Relaxed structures from a DFT study of Cl on O's site in amorphous In-Ga-Zn oxide (In:Ga:Zn = 2:2:1)

They can include metastable forms and reference structures, such as a clean host or a free molecule. Learned potentials proposed many of the starting structures, and made any amorphous part.

A periodic cell (ClGa28In28O97Zn14, charge +1), relaxed in r2SCAN:
168
Lattice="12.8972 0 0 0 12.8972 0 0 0 12.8972" pbc="T T T"
O 9.473 2.343 0.112
O 10.245 4.985 0.159
Ga 8.04 3.557 0.341
Zn 0.967 12.492 0.285
O 9.205 7.94 0.378
O 7.117 10.217 0.562
O 1.941 1.137 0.703
Ga 11.24 3.486 0.719
Ga 10.618 6.745 0.745
In 5.394 1.328 0.761
O 11.791 10.72 0.812
O 4.734 12.113 0.873
O 12.202 7.667 1.079
Ga 10.116 11.477 1.071
Ga 4.292 4.474 1.206
O 12.849 4.623 1.166
O 1.943 8.738 1.422
In 3.177 10.717 1.445
Ga 8.222 9.015 1.479
O 7.132 0.622 1.596
O 2.814 5.463 1.624
O 4.181 2.742 1.711
O 5.888 5.385 1.659
Zn 0.088 9.523 1.729
Zn 6.596 11.715 1.734
O 4.565 9.232 1.95
O 1.307 11.331 2.041
O 10.113 0.089 2.157
O 8.164 3.699 2.183
O 9.389 10.245 2.213
In 8.758 1.68 2.304
Zn 2.558 1.834 2.399
Ga 1.278 4.763 2.417
O 10.85 3.015 2.496
O 10.588 6.247 2.649
In 2.897 7.4 2.792
Ga 12.211 7.096 2.871
O 7.226 8.49 2.927
O 1.337 3.139 3.193
Zn 9.636 4.637 3.16
O 12.789 0.595 3.277
O 0.967 6.353 3.302
Ga 5.766 9.54 3.337
Ga 6.104 5.63 3.433
O 12.232 8.947 3.463
O 6.284 11.302 3.608
Ga 1.309 12.392 3.569
Ga 11.104 0.008 3.699
O 2.961 0.265 3.677
O 4.485 6.509 3.85
Zn 10.362 9.731 3.782
In 12.378 2.609 4.015
O 7.574 1.354 4.259
O 2.493 8.821 4.278
O 7.47 6.237 4.433
O 5.896 4.117 4.516
O 10.635 11.453 4.648
O 10.803 1.403 4.894
Ga 6.107 2.356 4.948
O 9.725 8.312 4.861
Zn 7.502 12.18 4.961
O 9.082 4.093 5.104
O 11.852 4.45 5.092
In 7.685 8.206 5.113
O 5.535 8.952 5.1
In 0.566 9.436 5.067
O 0.949 11.456 5.097
O 2.673 4.324 5.36
In 4.031 12.708 5.476
O 4.465 1.86 5.615
In 9.007 2.03 5.749
In 4.025 5.734 5.739
Cl 12.758 7.105 5.678
Ga 3.443 9.019 5.848
O 0.641 2.581 5.993
In 0.805 4.753 5.982
In 7.292 4.973 6.124
O 7.799 10.217 6.107
Zn 2.613 2.445 6.159
O 3.997 10.737 6.168
Ga 10.456 4.569 6.271
O 6.022 12.354 6.327
Ga 5.889 10.417 6.368
O 8.753 0.098 6.534
In 10.716 8.097 6.599
O 6.973 2.571 6.663
O 11.865 9.935 6.671
In 10.612 11.911 6.674
O 3.791 7.501 6.861
O 1.738 9.287 6.871
O 2.576 0.235 7.019
O 7.416 7.124 7.046
O 5.409 5.133 7.134
O 10.327 6.103 7.219
In 1.12 11.639 7.154
Zn 12.218 2.013 7.288
O 10.325 2.961 7.343
O 12.281 0.065 7.569
O 1.454 5.825 7.696
Zn 5.59 7.48 7.784
In 5.198 3.224 7.92
In 7.176 0.424 7.951
O 8.207 4.73 8.025
Ga 1.607 7.743 7.995
O 5.976 9.509 8.011
O 3.074 2.906 8.145
Ga 8.771 6.563 8.27
O 9.594 8.376 8.318
In 8.231 10.015 8.312
O 10.039 11.133 8.484
O 5.369 1.222 8.77
Ga 9.073 3.315 8.781
O 12.759 7.997 8.773
In 11.663 9.844 8.849
In 3.32 0.761 8.912
O 0.039 2.711 8.984
In 1.649 4.228 9.129
O 0.567 11.104 9.119
O 7.163 11.634 9.214
O 8.105 1.881 9.366
O 2.606 8.484 9.405
Zn 5.347 10.714 9.364
O 5.49 7.386 9.738
O 3.696 11.656 9.75
In 12.731 0.324 9.807
O 3.228 5.684 9.849
O 5.466 3.67 9.958
O 8.391 6.59 10.113
O 10.958 1.389 10.202
O 10.041 4.069 10.189
O 1.796 0.819 10.257
O 12.857 4.936 10.312
Ga 11.734 3.212 10.357
Ga 3.745 7.381 10.356
In 2.113 10.35 10.369
O 8.015 9.314 10.526
In 12.602 7.069 10.597
Ga 7.024 7.743 10.638
In 6.286 1.895 10.699
Ga 4.102 4.433 10.844
O 11.089 9.605 10.813
O 2.497 3.54 11.296
Ga 9.475 5.469 11.307
O 10.74 6.879 11.444
Zn 9.63 8.534 11.4
O 5.465 10.612 11.398
In 9.407 0.893 11.454
In 7.554 11.182 11.505
O 7.385 0.357 11.55
O 0.735 9.261 11.627
O 4.455 0.967 11.655
O 12.745 12.179 11.653
Ga 4.265 12.002 11.803
Zn 2.475 1.649 11.869
O 1.268 6.589 11.905
Ga 12.178 10.474 11.94
O 3.632 8.287 11.982
O 12.272 2.97 12.13
In 0.879 4.556 12.233
O 7.831 5.069 12.201
O 2.637 11.215 12.304
O 9.524 11.794 12.267
O 4.67 5.177 12.396
O 6.482 7.63 12.4
O 6.449 2.828 12.635
Ga 1.882 8.124 12.608
Ga 6.331 5.892 12.826
Zn 5.332 9.158 12.854

A periodic cell (ClGa28In28O97Zn14, charge +1), relaxed in HSE06:
168
Lattice="12.8972 0 0 0 12.8972 0 0 0 12.8972" pbc="T T T"
O 9.492 2.334 0.12
O 10.267 4.997 0.146
Ga 8.057 3.539 0.332
Zn 0.967 12.489 0.298
O 9.206 7.943 0.372
O 7.146 10.226 0.559
O 1.938 1.141 0.692
In 5.391 1.339 0.747
Ga 11.258 3.502 0.723
Ga 10.603 6.748 0.758
O 11.829 10.754 0.812
O 4.722 12.129 0.873
O 12.876 4.619 1.144
O 12.178 7.677 1.09
Ga 10.144 11.476 1.093
Ga 4.292 4.475 1.218
O 1.954 8.719 1.415
In 3.182 10.715 1.432
Ga 8.243 9.027 1.481
O 7.118 0.627 1.576
O 2.817 5.457 1.64
O 4.183 2.738 1.695
O 5.893 5.373 1.663
Zn 0.093 9.516 1.732
Zn 6.571 11.72 1.723
O 4.587 9.274 1.934
O 1.333 11.328 2.054
O 10.099 0.087 2.186
O 8.19 3.669 2.17
O 9.436 10.226 2.212
In 8.732 1.659 2.301
Zn 2.556 1.825 2.396
Ga 1.275 4.757 2.414
O 10.892 3.032 2.496
O 10.585 6.244 2.651
In 2.861 7.38 2.804
Ga 12.2 7.102 2.874
O 7.246 8.497 2.919
O 1.333 3.139 3.194
Zn 9.66 4.608 3.159
O 12.79 0.587 3.318
O 0.947 6.345 3.293
Ga 5.786 9.541 3.327
Ga 6.089 5.636 3.435
O 12.243 8.946 3.477
O 6.31 11.295 3.596
Ga 1.306 12.376 3.586
Ga 11.097 0.029 3.723
O 2.944 0.265 3.703
O 4.464 6.5 3.84
Zn 10.374 9.743 3.815
In 12.387 2.616 4.027
O 7.57 1.361 4.257
O 2.481 8.791 4.288
O 7.438 6.247 4.446
O 5.897 4.112 4.496
O 10.645 11.473 4.675
O 10.791 1.435 4.89
Ga 6.098 2.36 4.949
O 9.717 8.331 4.891
Zn 7.487 12.194 4.958
O 9.076 4.1 5.111
O 11.851 4.441 5.124
In 7.684 8.207 5.114
O 5.566 8.951 5.082
In 0.568 9.415 5.085
O 0.953 11.427 5.109
O 2.65 4.371 5.376
In 4.014 12.706 5.489
O 4.456 1.85 5.595
In 8.995 2.042 5.748
In 4.039 5.737 5.732
Cl 12.732 7.096 5.673
Ga 3.431 9.008 5.853
O 0.648 2.597 6.006
In 0.789 4.764 6.008
Zn 2.629 2.49 6.142
In 7.28 4.972 6.116
O 7.797 10.221 6.115
O 4.005 10.723 6.116
Ga 10.441 4.576 6.281
Ga 5.889 10.416 6.348
O 6.009 12.354 6.322
O 8.75 0.116 6.536
In 10.708 8.101 6.618
O 6.962 2.571 6.651
O 11.867 9.921 6.689
In 10.592 11.916 6.689
O 3.831 7.495 6.837
O 1.737 9.248 6.871
O 2.579 0.195 7.038
O 7.404 7.12 7.038
O 5.402 5.087 7.108
In 1.082 11.663 7.15
O 10.321 6.111 7.224
Zn 12.214 2.023 7.291
O 10.315 2.967 7.343
O 12.261 0.068 7.575
O 1.42 5.828 7.722
Zn 5.597 7.522 7.779
In 7.17 0.42 7.943
In 5.202 3.213 7.933
O 8.212 4.734 8
Ga 1.565 7.742 8.014
O 5.97 9.533 8.001
O 3.076 2.905 8.143
Ga 8.755 6.566 8.262
O 9.561 8.376 8.309
In 8.222 10.018 8.3
O 10.035 11.113 8.471
O 5.361 1.211 8.764
Ga 9.06 3.322 8.771
O 12.733 8.002 8.794
In 3.324 0.748 8.904
In 11.668 9.858 8.859
O 0.033 2.702 8.997
In 1.655 4.214 9.13
O 0.572 11.108 9.108
O 7.173 11.635 9.198
O 8.066 1.902 9.316
O 2.586 8.48 9.407
Zn 5.362 10.729 9.374
O 5.487 7.413 9.731
In 12.742 0.341 9.814
O 3.697 11.652 9.763
O 3.227 5.68 9.866
O 5.448 3.642 9.964
O 8.37 6.575 10.105
O 1.806 0.827 10.238
O 10.96 1.376 10.221
O 10.033 4.063 10.184
O 12.865 4.922 10.3
Ga 3.743 7.384 10.341
Ga 11.722 3.204 10.358
In 2.114 10.355 10.363
O 8.011 9.315 10.531
In 12.581 7.026 10.578
Ga 7.023 7.741 10.637
In 6.307 1.88 10.687
O 11.089 9.643 10.816
Ga 4.102 4.428 10.851
O 2.49 3.546 11.295
Ga 9.472 5.47 11.3
O 10.726 6.883 11.411
Zn 9.641 8.546 11.393
O 5.484 10.628 11.409
O 7.439 0.349 11.501
In 9.448 0.872 11.499
In 7.571 11.181 11.51
O 0.751 9.295 11.633
O 12.757 12.191 11.642
O 4.476 0.961 11.653
Ga 4.27 12.001 11.807
Zn 2.485 1.648 11.859
O 1.225 6.601 11.905
Ga 12.192 10.49 11.938
O 3.626 8.274 11.97
O 12.268 2.983 12.125
In 0.877 4.559 12.215
O 7.845 5.065 12.221
O 2.651 11.209 12.302
O 9.534 11.795 12.301
O 4.686 5.145 12.405
O 6.472 7.611 12.39
O 6.481 2.8 12.613
Ga 1.879 8.128 12.591
Ga 6.338 5.879 12.833
Zn 5.345 9.153 12.852

A periodic cell (ClGa28In28O97Zn14, charge -1), relaxed in r2SCAN:
168
Lattice="12.8972 0 0 0 12.8972 0 0 0 12.8972" pbc="T T T"
Zn 5.33 9.21 0.009
O 10.321 4.995 0.148
Ga 6.421 5.954 0.161
Zn 0.965 12.487 0.266
Ga 8.093 3.51 0.404
O 9.264 7.959 0.352
Ga 11.288 3.441 0.52
O 7.189 10.248 0.552
Ga 10.668 6.746 0.742
O 11.745 10.492 0.662
O 1.929 1.084 0.832
In 5.471 1.372 0.842
O 4.786 12.137 0.927
O 12.874 4.629 0.955
Ga 10.124 11.309 0.956
O 12.265 7.604 1.134
Ga 4.285 4.506 1.177
O 1.944 8.685 1.498
Ga 8.227 8.979 1.467
In 3.183 10.727 1.455
O 7.269 0.684 1.582
O 2.823 5.529 1.648
Zn 0.086 9.492 1.735
Zn 6.71 11.778 1.694
O 4.239 2.789 1.778
O 5.813 5.493 1.857
O 4.582 9.271 1.949
O 1.29 11.284 2.02
O 10.123 12.84 1.963
O 10.943 2.889 2.221
O 8.309 3.637 2.225
Ga 1.238 4.758 2.213
O 9.45 10.144 2.221
In 8.92 1.648 2.446
Zn 2.608 1.895 2.442
O 10.539 6.291 2.672
Ga 12.193 7.069 2.918
In 2.864 7.333 2.882
O 7.235 8.468 2.931
O 1.31 3.201 3.124
O 12.677 0.391 3.193
Zn 9.886 4.499 3.2
Ga 5.803 9.602 3.285
O 0.863 6.164 3.411
O 12.226 8.9 3.512
O 6.376 11.325 3.541
Ga 1.31 12.368 3.534
Ga 10.985 12.698 3.574
O 2.91 0.351 3.687
In 12.326 2.389 3.74
Ga 5.893 5.667 3.678
Zn 10.365 9.642 3.839
O 4.268 6.429 4.134
O 7.455 1.266 4.324
O 10.355 1.389 4.306
O 2.405 8.76 4.301
O 6.049 4.012 4.469
O 11.644 4.272 4.525
O 10.535 11.389 4.693
O 7.181 6.373 4.804
Ga 6.042 2.288 5.005
O 5.487 9.035 5.032
Zn 7.468 12.219 4.967
O 9.084 3.99 5.119
O 9.651 8.467 5.131
O 1.076 11.444 5.061
In 7.598 8.354 5.162
In 0.526 9.449 5.158
In 0.667 4.659 5.269
O 2.625 4.27 5.444
In 3.866 12.853 5.548
O 0.527 2.275 5.623
O 4.384 1.968 5.737
In 8.966 1.972 5.752
Ga 3.451 9.107 5.771
O 3.954 10.859 5.894
Cl 12.824 7.164 5.952
O 7.652 10.355 6.034
In 7.306 4.763 6.119
Zn 2.412 2.431 6.176
Ga 10.722 4.413 6.21
In 3.716 5.823 6.161
In 10.363 6.903 6.173
Ga 5.766 10.59 6.27
O 5.937 12.504 6.329
O 8.754 0.091 6.636
O 6.938 2.579 6.725
O 12.145 10.262 6.735
In 10.56 11.827 6.752
O 3.964 7.751 6.922
O 1.859 9.39 6.887
O 2.445 0.277 7.112
O 12.509 4.418 7.086
O 5.424 5.116 7.133
Zn 12.301 2.119 7.215
In 0.913 11.678 7.154
O 10.231 2.866 7.315
O 7.562 7.787 7.525
O 12.12 0.149 7.551
O 2.035 6.107 7.554
In 5.027 3.239 7.926
Zn 5.594 7.754 7.92
In 7.104 0.499 7.974
O 8.365 4.935 7.965
O 5.762 9.765 7.952
O 2.886 2.984 8.134
Ga 1.937 7.911 8.051
O 10.272 7.589 8.213
In 7.98 9.925 8.202
O 9.887 10.633 8.29
In 1.236 4.416 8.535
Ga 8.704 6.676 8.509
In 11.528 9.347 8.53
Ga 9.055 3.37 8.733
O 5.263 1.266 8.804
O 0.229 8.034 8.868
In 3.181 0.866 8.988
O 0.046 2.531 9.026
O 0.624 11.29 9.196
O 7.166 11.667 9.208
O 7.999 2.014 9.343
Zn 5.282 10.89 9.389
O 2.894 8.696 9.468
In 12.749 0.365 9.837
O 5.541 7.488 9.846
O 3.701 11.826 9.864
O 5.351 3.695 9.97
O 3.163 5.789 10.05
O 10.043 4.113 10.14
O 10.883 1.344 10.175
O 12.879 4.963 10.153
Ga 11.687 3.148 10.258
O 8.343 6.572 10.296
In 2.123 10.455 10.373
O 1.795 0.919 10.462
Ga 3.796 7.44 10.486
O 8.062 9.285 10.465
In 12.615 7.107 10.587
O 11.222 9.469 10.628
In 6.251 1.963 10.727
Ga 7.033 7.778 10.813
Ga 4.072 4.517 10.941
Ga 9.5 5.451 11.377
O 10.771 6.874 11.45
Zn 9.718 8.576 11.398
O 5.468 10.635 11.422
In 7.554 11.181 11.432
O 7.376 0.369 11.513
In 9.398 0.851 11.48
O 0.834 9.314 11.661
O 12.664 12.212 11.707
O 4.511 1.02 11.772
Ga 12.214 10.448 11.781
O 2.772 3.604 11.916
O 1.205 6.624 11.947
Ga 4.293 12.064 11.86
Zn 2.546 1.692 12.048
O 12.343 2.948 11.97
In 0.946 4.548 12.016
O 3.67 8.267 12.137
O 9.529 11.685 12.152
O 2.666 11.267 12.348
O 7.888 5.114 12.393
O 4.824 5.263 12.455
O 6.554 7.698 12.582
O 6.49 2.856 12.666
Ga 1.89 8.12 12.664
O 9.537 2.405 12.851

A periodic cell (ClGa28In28O97Zn14, charge -1), relaxed in HSE06:
168
Lattice="12.8972 0 0 0 12.8972 0 0 0 12.8972" pbc="T T T"
Zn 5.341 9.215 0.012
O 10.363 5.016 0.115
Ga 6.439 5.954 0.189
O 9.269 7.962 0.35
Zn 0.979 12.49 0.274
Ga 8.124 3.497 0.389
Ga 11.305 3.45 0.511
O 7.218 10.261 0.552
O 11.772 10.509 0.667
O 1.943 1.092 0.814
In 5.493 1.393 0.829
Ga 10.65 6.747 0.76
O 0.005 4.612 0.939
O 4.792 12.172 0.931
Ga 10.145 11.301 0.976
O 12.241 7.604 1.145
Ga 4.303 4.513 1.219
O 1.948 8.65 1.506
Ga 8.24 8.989 1.47
In 3.199 10.762 1.454
O 7.276 0.691 1.568
O 2.826 5.507 1.68
Zn 0.094 9.477 1.743
Zn 6.697 11.788 1.692
O 4.26 2.783 1.776
O 5.819 5.509 1.886
O 4.6 9.338 1.933
O 1.31 11.276 2.025
O 10.105 12.827 1.986
O 10.969 2.881 2.205
O 8.335 3.61 2.206
Ga 1.238 4.731 2.214
O 9.485 10.121 2.225
Zn 2.624 1.87 2.437
In 8.904 1.632 2.468
O 10.536 6.277 2.673
Ga 12.181 7.065 2.921
In 2.803 7.298 2.915
O 7.242 8.476 2.926
O 1.309 3.177 3.119
O 12.662 0.37 3.223
Zn 9.894 4.475 3.197
Ga 5.811 9.607 3.282
O 0.835 6.137 3.407
O 12.232 8.883 3.534
O 6.396 11.32 3.538
Ga 1.292 12.339 3.55
Ga 10.966 12.699 3.595
O 2.886 0.32 3.688
In 12.328 2.373 3.723
Ga 5.865 5.685 3.707
Zn 10.372 9.639 3.868
O 4.233 6.423 4.15
O 7.44 1.273 4.323
O 10.326 1.395 4.294
O 2.376 8.722 4.327
O 6.048 4.015 4.454
O 11.627 4.237 4.524
O 10.54 11.39 4.717
O 7.147 6.382 4.838
Ga 6.024 2.296 4.995
O 5.5 9.025 5.018
Zn 7.45 12.227 4.971
O 9.061 3.981 5.12
O 9.639 8.436 5.127
O 1.046 11.416 5.072
In 7.594 8.355 5.157
In 0.514 9.428 5.191
In 0.633 4.635 5.262
O 2.587 4.309 5.454
In 3.851 12.838 5.541
O 0.524 2.279 5.614
O 4.357 1.942 5.662
In 8.944 1.972 5.748
Ga 3.433 9.096 5.775
O 3.956 10.843 5.817
Cl 12.831 7.142 5.97
O 7.64 10.348 6.029
Zn 2.426 2.452 6.139
In 7.287 4.75 6.111
Ga 10.699 4.403 6.199
In 3.695 5.827 6.188
In 10.368 6.893 6.173
Ga 5.756 10.584 6.243
O 5.919 12.495 6.328
O 8.745 0.098 6.634
O 6.908 2.578 6.707
O 12.142 10.246 6.771
In 10.547 11.822 6.767
O 3.972 7.748 6.915
O 1.859 9.378 6.899
O 2.451 0.239 7.108
O 12.499 4.411 7.076
O 5.399 5.078 7.115
Zn 12.289 2.102 7.201
In 0.888 11.683 7.155
O 10.211 2.867 7.302
O 12.102 0.136 7.533
O 7.556 7.817 7.545
O 2.04 6.112 7.607
O 8.358 4.949 7.941
Zn 5.585 7.799 7.929
O 5.739 9.799 7.936
In 7.09 0.5 7.961
In 5.019 3.244 7.958
O 2.882 2.978 8.105
Ga 1.914 7.917 8.078
O 10.265 7.564 8.202
In 7.951 9.94 8.187
O 9.861 10.604 8.259
In 1.219 4.387 8.5
Ga 8.682 6.685 8.507
In 11.486 9.32 8.537
Ga 9.041 3.386 8.716
O 5.251 1.27 8.791
O 0.208 8.046 8.889
In 3.181 0.849 8.964
O 0.024 2.522 9.012
O 0.681 11.354 9.201
O 7.168 11.673 9.195
O 7.96 2.044 9.287
Zn 5.296 10.909 9.4
O 2.878 8.71 9.48
In 12.777 0.381 9.854
O 5.549 7.553 9.854
O 3.711 11.837 9.883
O 5.338 3.678 9.988
O 10.04 4.11 10.126
O 0.011 4.947 10.133
O 3.209 5.818 10.093
O 10.896 1.322 10.192
Ga 11.673 3.129 10.254
O 8.314 6.55 10.288
O 1.816 0.963 10.44
In 2.136 10.475 10.383
Ga 3.811 7.473 10.492
O 8.07 9.293 10.477
In 12.609 7.045 10.556
O 11.214 9.535 10.621
In 6.277 1.957 10.715
Ga 7.046 7.787 10.824
Ga 4.09 4.53 10.971
Ga 9.505 5.46 11.364
O 10.758 6.891 11.389
Zn 9.74 8.602 11.401
O 5.493 10.66 11.435
In 7.573 11.187 11.435
O 7.434 0.37 11.464
In 9.446 0.827 11.521
O 0.858 9.357 11.678
O 12.681 12.226 11.709
O 4.549 1.027 11.772
Ga 12.232 10.463 11.784
O 2.769 3.621 11.908
O 1.173 6.638 11.947
Ga 4.311 12.079 11.866
Zn 2.575 1.707 12.037
O 12.349 2.968 11.953
In 0.956 4.554 12.002
O 3.665 8.282 12.142
O 9.538 11.685 12.181
O 7.918 5.127 12.43
O 2.692 11.282 12.355
O 4.859 5.228 12.493
O 6.537 2.836 12.64
O 6.549 7.689 12.583
Ga 1.887 8.127 12.658
O 9.574 2.422 12.822
